Relaxed point defects in Sm2ZnGa3 (Fmmm)

Each is one defect in a periodic cell, named by the atoms that it adds and removes. Nearby atoms may have rearranged, and its site needn't be the most stable one. Unless it was free, the lattice is the bulk crystal's, which may come from another functional.

One Sm vacancy (Ga30Sm19Zn10), relaxed in r2SCAN:
59
Lattice="-8.3193 4.2494 7.3522 -8.3193 4.2494 -7.3522 20.7982 -21.2471 0" pbc="T T T"
Ga 12.75 -16.954 -4.883
Ga 8.256 -12.759 -4.879
Ga 4.223 -8.488 -4.879
Ga -0.271 -4.293 -4.883
Ga -4.16 0 -4.911
Sm 10.491 -14.885 -3.68
Sm 6.239 -10.624 -3.674
Sm 1.988 -6.362 -3.68
Sm -2.088 -2.074 -3.668
Sm -6.231 2.074 -3.668
Zn 8.438 -12.758 -2.458
Zn 4.041 -8.489 -2.458
Zn 0.036 -4.262 -2.461
Zn -8.355 4.262 -2.461
Zn -4.16 0 -2.445
Ga 12.532 -14.871 -1.226
Ga 4.218 -10.614 -1.24
Ga 8.261 -10.633 -1.24
Ga -0.053 -6.377 -1.226
Ga 4.204 -6.374 -1.238
Ga -4.112 -2.113 -1.22
Ga -0.017 -2.143 -1.227
Ga -8.302 2.143 -1.227
Ga -4.207 2.113 -1.22
Ga -12.523 6.374 -1.238
Sm 6.233 -12.787 -0.085
Sm 6.246 -8.46 -0.085
Sm 14.578 -17.026 0.04
Sm 2.076 -4.28 -0.017
Sm -2.099 -4.221 0.04
Sm -6.254 0.009 0.006
Sm -2.065 -0.009 0.006
Sm -10.395 4.28 -0.017
Sm 10.383 -12.734 0.053
Sm 2.096 -8.513 0.053
Ga 12.43 -14.873 1.238
Ga 4.042 -10.629 1.203
Ga 8.437 -10.618 1.203
Ga 0.049 -6.374 1.238
Ga 4.195 -6.386 1.223
Ga -0.028 -2.119 1.24
Ga -8.291 2.119 1.24
Ga -12.514 6.386 1.223
Ga -4.195 -2.1 1.252
Ga -4.124 2.1 1.252
Zn 12.49 -16.994 2.448
Zn -0.011 -4.253 2.448
Zn 8.088 -12.698 2.48
Zn 4.391 -8.549 2.48
Zn -4.16 0 2.461
Sm 10.373 -14.87 3.66
Sm 2.106 -6.378 3.66
Sm -2.061 -2.124 3.672
Sm -6.258 2.124 3.672
Ga 8.496 -12.763 4.917
Ga 3.983 -8.485 4.917
Ga 0.068 -4.252 4.885
Ga -4.16 0 4.874
Ga -8.387 4.252 4.885

One Zn vacancy (Ga30Sm20Zn9), relaxed in r2SCAN:
59
Lattice="-8.3193 4.2494 7.3522 -8.3193 4.2494 -7.3522 20.7982 -21.2471 0" pbc="T T T"
Ga 8.329 -12.755 -4.888
Ga 4.207 -8.49 -4.876
Ga -0.047 -4.258 -4.876
Ga -4.169 0.006 -4.888
Ga -8.319 4.249 -4.849
Sm 10.441 -14.898 -3.661
Sm 6.247 -10.624 -3.669
Sm 2.08 -6.374 -3.67
Sm -2.087 -2.124 -3.669
Sm -6.281 2.15 -3.661
Zn 8.327 -12.758 -2.452
Zn -4.167 0.01 -2.452
Zn 4.163 -8.484 -2.447
Zn -0.003 -4.265 -2.447
Ga 8.346 -14.867 -1.225
Ga 12.486 -14.913 -1.23
Ga 4.159 -10.603 -1.236
Ga 8.309 -10.64 -1.226
Ga -0.037 -6.37 -1.229
Ga 4.196 -6.378 -1.229
Ga -4.149 -2.108 -1.226
Ga 0.001 -2.145 -1.236
Ga -4.186 2.119 -1.225
Ga -8.326 2.165 -1.23
Sm 14.54 -17.001 -0.013
Sm 6.23 -12.754 -0.006
Sm 10.404 -12.737 0.025
Sm 2.071 -8.494 -0.009
Sm 6.249 -8.508 0.009
Sm 2.089 -4.255 -0.009
Sm -2.09 -4.24 0.009
Sm -6.245 -0.012 0.025
Sm -2.07 0.006 -0.006
Sm -10.38 4.252 -0.013
Ga 8.329 -14.864 1.238
Ga 12.47 -14.873 1.231
Ga 4.163 -10.627 1.223
Ga 8.329 -10.633 1.239
Ga -0.002 -6.37 1.231
Ga 4.161 -6.378 1.231
Ga -4.169 -2.115 1.239
Ga -0.004 -2.122 1.223
Ga -8.31 2.125 1.231
Ga -4.169 2.116 1.238
Zn 4.157 -8.497 2.45
Zn 0.003 -4.251 2.45
Zn 8.264 -12.75 2.457
Zn -4.104 0.001 2.457
Zn -8.319 4.249 2.46
Sm 10.404 -14.866 3.684
Sm 6.189 -10.655 3.689
Sm 2.08 -6.374 3.677
Sm -2.029 -2.093 3.689
Sm -6.244 2.118 3.684
Ga 8.318 -12.748 4.89
Ga 4.136 -8.509 4.908
Ga 0.024 -4.239 4.908
Ga -4.159 0 4.89
Ga -8.319 4.249 4.899

One Ga vacancy (Ga29Sm20Zn10), relaxed in r2SCAN:
59
Lattice="-8.3193 4.2494 7.3522 -8.3193 4.2494 -7.3522 20.7982 -21.2471 0" pbc="T T T"
Ga 12.471 -16.973 -4.9
Ga 8.303 -12.751 -4.898
Ga 4.146 -8.521 -4.903
Ga 0.018 -4.261 -4.883
Ga -4.158 -0.006 -4.898
Sm 10.408 -14.855 -3.719
Sm 6.252 -10.635 -3.667
Sm 2.086 -6.365 -3.668
Sm -2.08 -2.125 -3.682
Sm -6.221 2.115 -3.698
Zn 12.498 -16.988 -2.454
Zn 8.371 -12.747 -2.452
Zn 4.161 -8.496 -2.459
Zn -4.182 -0.012 -2.452
Zn -0.051 -4.255 -2.439
Ga 4.147 -10.608 -1.252
Ga 8.355 -14.857 -1.234
Ga 8.314 -10.63 -1.226
Ga -0.023 -6.361 -1.235
Ga 4.149 -6.386 -1.234
Ga -4.166 -2.145 -1.244
Ga 0.002 -2.14 -1.221
Ga -8.334 2.15 -1.211
Ga -4.154 2.111 -1.227
Sm 14.548 -17.009 0.026
Sm 10.436 -12.753 0
Sm 6.221 -12.741 -0.012
Sm 2.051 -8.497 -0.017
Sm 6.258 -8.503 -0.007
Sm -2.132 -4.254 -0.005
Sm 2.101 -4.248 -0.012
Sm -6.255 0 0.012
Sm -2.072 0.003 -0.005
Sm -10.391 4.229 0.022
Ga 8.352 -14.863 1.222
Ga 12.477 -14.897 1.161
Ga 4.153 -10.596 1.198
Ga 8.319 -10.64 1.229
Ga -0.027 -6.358 1.22
Ga 4.157 -6.389 1.226
Ga -4.167 -2.111 1.227
Ga 0.003 -2.132 1.241
Ga -8.318 2.12 1.247
Ga -4.18 2.112 1.229
Zn 8.331 -12.746 2.443
Zn -0.014 -4.245 2.441
Zn 12.479 -16.986 2.451
Zn 4.146 -8.493 2.451
Zn -4.157 0.001 2.451
Sm 6.22 -10.608 3.642
Sm 10.378 -14.87 3.686
Sm 2.065 -6.369 3.655
Sm -2.087 -2.128 3.671
Sm -6.247 2.116 3.692
Ga 8.213 -12.744 4.889
Ga 4.153 -8.578 4.909
Ga 0.023 -4.233 4.882
Ga -4.083 0.01 4.895
Ga -8.334 4.244 4.89
